Relaxed structures from a DFT study of C substituting for Si at the coincidence interface of tetragonal MoSi2(110) with Si-terminated 3C-SiC(111)

They can include metastable forms and reference structures, such as a clean host or a free molecule. Learned potentials proposed many of the starting structures, and made any amorphous part.

A slab (C37Mo24Si83, net moment 8.6 μB), relaxed in r2SCAN with the first 30 atoms held:
144
Lattice="9.0347 0 0 4.4959 7.8367 0 0 0 34.61" pbc="T T F"
Si 11.976 5.209 14.015
Si 10.463 7.821 14.015
Si 9.02 0.008 14.079
Si 4.449 2.593 14.068
Si 10.499 2.619 14.06
Si 7.482 7.828 14.06
Si 7.46 2.6 14.18
Si 5.953 5.201 14.18
Si 8.967 5.21 14.155
C 2.943 1.721 14.632
C 11.991 6.961 14.568
C 5.921 1.676 14.744
C 4.386 4.327 14.744
C 7.457 4.336 14.736
C 10.523 4.35 14.737
C 8.995 6.988 14.737
C 9.022 1.736 14.808
C 5.981 6.987 14.808
Si 11.908 6.913 16.448
Si 2.877 1.683 16.521
Si 9.576 2.962 16.745
Si 7.32 6.857 16.745
Mo 5.128 0.347 16.794
Mo 0.604 0.366 16.828
Mo 2.838 4.3 16.794
Si 7.329 1.659 16.888
Si 5.136 2.991 16.867
Si 5.072 5.556 16.888
Si 9.637 5.598 16.912
Mo 7.377 4.289 16.978
Si 4.469 2.605 6.505
Si 7.476 2.604 6.509
Si 10.484 2.603 6.497
Si 5.964 5.213 6.509
Si 8.971 5.212 6.506
Si 11.987 5.213 6.515
Si 7.46 7.823 6.497
Si 10.472 7.828 6.515
Si 13.486 7.827 6.512
C 2.959 1.731 7.111
C 5.972 1.733 7.138
C 8.983 1.733 7.132
C 4.461 4.343 7.138
C 7.469 4.342 7.14
C 10.478 4.341 7.129
C 5.958 6.955 7.132
C 8.965 6.954 7.128
C 11.98 6.955 7.132
Si 2.959 1.73 9.01
Si 5.973 1.734 9.038
Si 8.982 1.734 9.032
Si 4.462 4.343 9.038
Si 7.467 4.341 9.04
Si 10.474 4.339 9.028
Si 5.959 6.954 9.032
Si 8.961 6.951 9.028
Si 11.979 6.955 9.033
C 4.46 0.86 9.647
C 2.951 3.466 9.647
C 10.469 6.08 9.649
C 1.459 0.862 9.651
C 7.481 0.861 9.663
C 5.968 3.473 9.685
C 8.97 3.472 9.678
C 4.455 6.086 9.663
C 7.46 6.078 9.678
Si 1.461 0.863 11.542
Si 4.463 0.858 11.535
Si 2.951 3.469 11.535
Si 10.466 6.078 11.539
Si 7.483 0.861 11.558
Si 5.969 3.474 11.591
Si 8.961 3.474 11.582
Si 4.456 6.087 11.558
Si 7.458 6.069 11.582
C 11.978 5.209 12.14
C 10.464 7.822 12.14
C 4.457 2.598 12.178
C 7.468 2.582 12.243
C 10.475 2.604 12.176
C 5.942 5.218 12.243
C 8.975 5.215 12.227
C 7.457 7.815 12.176
C 13.499 7.835 12.183
Si 1.711 1.007 18.999
Si 10.774 3.626 19.029
Si 8.493 7.565 19.027
Si 13.021 7.558 19.002
Si 6.229 0.985 19.063
Mo 3.976 2.319 19.073
Mo 8.501 2.322 19.102
Si 6.241 3.631 19.121
Si 3.939 4.936 19.065
Si 8.492 4.934 19.118
Mo 6.23 6.242 19.102
Mo 10.752 6.243 19.1
Mo 0.599 0.363 21.333
Mo 5.116 0.365 21.335
Si 2.862 1.674 21.311
Si 7.386 1.676 21.325
Si 5.09 2.964 21.326
Si 9.621 2.97 21.331
Mo 2.849 4.277 21.339
Si 5.11 5.595 21.322
Si 9.64 5.597 21.321
Si 7.347 6.89 21.325
Si 11.871 6.89 21.33
Mo 7.364 4.282 21.358
Si 1.713 1.014 23.568
Si 6.243 1.013 23.578
Mo 3.976 2.319 23.599
Mo 8.493 2.338 23.594
Si 6.239 3.635 23.61
Si 10.759 3.627 23.608
Si 3.969 4.927 23.596
Si 8.486 4.931 23.601
Mo 6.235 6.237 23.586
Mo 10.751 6.232 23.591
Si 8.494 7.55 23.579
Si 13.013 7.557 23.606
Mo 0.565 0.357 25.776
Mo 5.137 0.358 25.811
Si 7.341 6.921 25.835
Si 2.836 1.644 25.868
Si 7.385 1.681 25.881
Si 5.082 2.947 25.879
Si 9.623 2.937 25.933
Mo 2.862 4.263 25.858
Mo 7.347 4.301 25.865
Si 5.12 5.621 25.891
Si 9.644 5.579 25.871
Si 11.881 6.886 25.857
Mo 10.845 6.208 28.009
Mo 6.336 6.445 28.049
Si 6.237 1.014 28.107
Mo 3.837 2.11 28.063
Mo 8.409 2.406 28.064
Si 6.237 3.675 28.11
Si 4.003 4.89 28.105
Si 8.498 4.921 28.134
Si 8.713 7.401 28.073
Si 13.044 7.604 28.057
Si 10.744 3.655 28.167
C 2.642 0.506 28.448
